Relaxed structures: R-3m TlSbTe2(0001) on Pnma Cd2GeAs4(100)

6 cells of TlSbTe2(0001) on 1 of Cd2GeAs4(100), with [1-100] along [010]; the film is strained by −3.8% and −4.6% in the plane and +5.7% along its normal. The learned potential PET-MAD placed the film on the substrate, for up to three pairs of terminations. DFT then relaxed up to 6 Å on each side of the interface, with the rest of the substrate held and the rest of the film rigid, and the same atoms of each slab alone.

The interface (56 As, 28 Cd, 14 Ge, 18 Sb, 36 Te and 18 Tl atoms), relaxed in r2SCAN+rVV10:
170
Lattice="7.4164 0 0 0 12.7301 0 0 0 64" pbc="T T F"
As 1.854 12.379 7.311
Ge 5.564 5.443 7.484
As 1.857 5.374 7.598
As 3.788 8.623 7.92
As 7.34 8.62 7.917
Cd 0.331 1.641 8.212
Cd 3.379 1.635 8.217
As 3.714 4.215 8.678
As 7.415 4.215 8.677
Ge 1.857 7.505 8.884
Cd 0.101 11.1 8.952
Cd 3.604 11.102 8.954
As 5.566 0.368 9.09
As 5.563 7.472 9.105
As 1.854 0.993 11.171
Cd 0.178 4.727 11.258
Cd 3.529 4.726 11.259
As 1.855 6.883 11.272
Ge 5.564 1.029 11.394
As 3.794 10.509 11.623
As 7.333 10.507 11.624
As 0.098 2.228 12.285
As 3.61 2.228 12.285
Ge 1.854 11.678 12.536
As 5.562 5.852 12.635
Cd 3.898 8.021 12.626
Cd 7.226 8.021 12.626
As 5.562 11.749 12.789
As 1.854 5.384 14.747
Cd 0.19 1.656 14.909
Cd 3.518 1.656 14.909
As 1.854 12.217 14.9
Ge 5.562 5.313 14.999
As 3.806 8.593 15.25
As 7.318 8.593 15.25
As 0.098 4.137 15.9
As 3.61 4.137 15.9
Ge 1.854 7.417 16.151
Cd 3.898 11.075 16.241
Cd 7.226 11.075 16.241
As 5.562 0.513 16.25
As 5.562 7.346 16.404
As 1.854 0.981 18.362
Cd 0.19 4.71 18.524
Cd 3.518 4.71 18.524
As 1.854 6.878 18.515
Ge 5.562 1.052 18.614
As 3.806 10.502 18.865
As 7.318 10.502 18.865
As 0.098 2.228 19.516
As 3.61 2.228 19.516
Ge 1.854 11.678 19.766
As 5.562 5.852 19.866
Cd 3.898 8.021 19.857
Cd 7.226 8.021 19.857
As 5.562 11.749 20.019
As 1.854 5.384 21.977
Cd 0.19 1.656 22.139
Cd 3.518 1.656 22.139
As 1.854 12.217 22.131
Ge 5.562 5.313 22.23
As 3.806 8.593 22.48
As 7.318 8.593 22.48
As 0.098 4.137 23.131
As 3.61 4.137 23.131
Ge 1.854 7.417 23.382
As 5.562 0.513 23.481
Cd 3.898 11.075 23.472
Cd 7.226 11.075 23.472
As 5.562 7.346 23.634
As 1.854 0.981 25.592
As 1.854 6.878 25.746
Ge 5.562 1.052 25.845
Cd 0.19 4.71 25.755
Cd 3.518 4.71 25.755
As 3.806 10.502 26.096
As 7.318 10.502 26.096
As 0.097 2.216 26.772
As 3.611 2.221 26.757
Cd 3.956 7.992 27.032
Ge 1.852 11.686 27
Cd 7.19 8.005 27.066
As 5.578 5.798 27.175
As 5.562 11.731 27.226
As 1.879 5.194 29.073
As 1.854 12.342 29.32
Cd 3.888 1.592 29.376
Cd 7.271 1.621 29.431
Ge 5.61 5.292 29.582
As 3.841 8.567 29.655
As 7.348 8.59 29.69
Cd 4.074 11.143 30.233
Cd 7.071 11.155 30.298
As 3.599 4.113 30.407
As 0.189 4.111 30.457
Ge 1.886 7.313 30.492
As 5.591 7.395 30.901
As 5.546 0.427 31.216
Tl 2.178 1.306 32.486
Tl 2.077 9.753 32.65
Tl 2.01 5.444 32.702
Te 6.961 9.759 34.546
Te 7.026 1.298 34.555
Te 3.453 3.365 34.629
Te 6.931 5.514 34.569
Te 3.43 7.645 34.637
Te 3.438 11.898 34.614
Sb 0.882 3.37 36.23
Sb 0.861 7.634 36.235
Sb 0.876 11.886 36.219
Sb 4.582 1.264 36.521
Sb 4.541 9.76 36.529
Sb 4.548 5.513 36.551
Te 2.092 1.286 38.167
Te 5.875 3.404 38.203
Te 2.071 5.527 38.238
Te 5.851 7.634 38.2
Te 2.068 9.758 38.187
Te 5.868 11.876 38.239
Tl 7.08 1.276 40.481
Tl 3.372 3.398 40.481
Tl 7.08 5.52 40.481
Tl 3.372 7.641 40.481
Tl 7.08 9.763 40.481
Tl 3.372 11.885 40.481
Te 4.603 1.276 42.769
Te 0.895 3.397 42.769
Te 4.603 5.519 42.769
Te 0.895 7.641 42.769
Te 4.603 9.762 42.769
Te 0.895 11.884 42.769
Sb 2.135 1.276 44.579
Sb 5.843 3.398 44.579
Sb 2.135 5.519 44.579
Sb 5.843 7.641 44.579
Sb 2.135 9.763 44.579
Sb 5.843 11.884 44.579
Te 7.085 1.278 46.388
Te 3.376 3.399 46.388
Te 7.085 5.521 46.388
Te 3.376 7.643 46.388
Te 7.085 9.764 46.388
Te 3.376 11.886 46.388
Tl 4.607 1.276 48.675
Tl 0.899 3.398 48.675
Tl 4.607 5.52 48.675
Tl 0.899 7.641 48.675
Tl 4.607 9.763 48.675
Tl 0.899 11.885 48.675
Te 2.131 1.276 50.963
Te 5.839 3.397 50.963
Te 2.131 5.519 50.963
Te 5.839 7.641 50.963
Te 2.131 9.762 50.963
Te 5.839 11.884 50.963
Sb 7.138 1.275 52.636
Sb 7.138 5.519 52.636
Sb 7.138 9.762 52.636
Sb 3.395 3.403 52.968
Sb 3.395 7.646 52.968
Sb 3.395 11.889 52.968
Te 0.861 3.395 54.606
Te 0.861 7.639 54.606
Te 0.861 11.882 54.606
Te 4.662 1.276 54.663
Te 4.662 5.519 54.663
Te 4.662 9.763 54.663
Tl 2.14 1.277 56.639
Tl 2.14 5.52 56.639
Tl 2.14 9.763 56.639

The strained slab of R-3m TlSbTe2(0001) alone (18 Sb, 36 Te and 18 Tl atoms), relaxed in r2SCAN+rVV10:
72
Lattice="7.4164 0 0 0 12.7301 0 0 0 38.4" pbc="T T F"
Tl 2.116 1.249 7.224
Tl 2.116 5.492 7.224
Tl 2.116 9.736 7.224
Te 6.993 1.251 9.14
Te 6.993 5.494 9.14
Te 6.993 9.737 9.14
Te 3.449 3.372 9.2
Te 3.449 7.615 9.2
Te 3.449 11.858 9.2
Sb 0.885 3.372 10.8
Sb 0.885 7.615 10.8
Sb 0.885 11.859 10.8
Sb 4.56 1.25 11.159
Sb 4.56 5.494 11.159
Sb 4.56 9.737 11.159
Te 2.079 1.25 12.78
Te 5.885 3.372 12.791
Te 2.079 5.493 12.78
Te 5.885 7.615 12.791
Te 2.079 9.737 12.78
Te 5.885 11.858 12.791
Tl 7.096 1.248 15.116
Tl 3.387 3.37 15.116
Tl 7.096 5.492 15.116
Tl 3.387 7.613 15.116
Tl 7.096 9.735 15.116
Tl 3.387 11.857 15.116
Te 4.619 1.248 17.404
Te 0.911 3.369 17.404
Te 4.619 5.491 17.404
Te 0.911 7.613 17.404
Te 4.619 9.734 17.404
Te 0.911 11.856 17.404
Sb 2.151 1.248 19.214
Sb 5.859 3.37 19.214
Sb 2.151 5.491 19.214
Sb 5.859 7.613 19.214
Sb 2.151 9.735 19.214
Sb 5.859 11.856 19.214
Te 7.1 1.25 21.023
Te 3.392 3.371 21.023
Te 7.1 5.493 21.023
Te 3.392 7.614 21.023
Te 7.1 9.736 21.023
Te 3.392 11.858 21.023
Tl 4.623 1.248 23.31
Tl 0.915 3.37 23.31
Tl 4.623 5.492 23.31
Tl 0.915 7.613 23.31
Tl 4.623 9.735 23.31
Tl 0.915 11.857 23.31
Te 2.147 1.248 25.598
Te 5.855 3.369 25.598
Te 2.147 5.491 25.598
Te 5.855 7.613 25.598
Te 2.147 9.734 25.598
Te 5.855 11.856 25.598
Sb 7.154 1.247 27.271
Sb 7.154 5.491 27.271
Sb 7.154 9.734 27.271
Sb 3.411 3.374 27.602
Sb 3.411 7.618 27.602
Sb 3.411 11.861 27.602
Te 0.877 3.367 29.241
Te 0.877 7.611 29.241
Te 0.877 11.854 29.241
Te 4.678 1.248 29.298
Te 4.678 5.491 29.298
Te 4.678 9.735 29.298
Tl 2.156 1.248 31.274
Tl 2.156 5.492 31.274
Tl 2.156 9.735 31.274
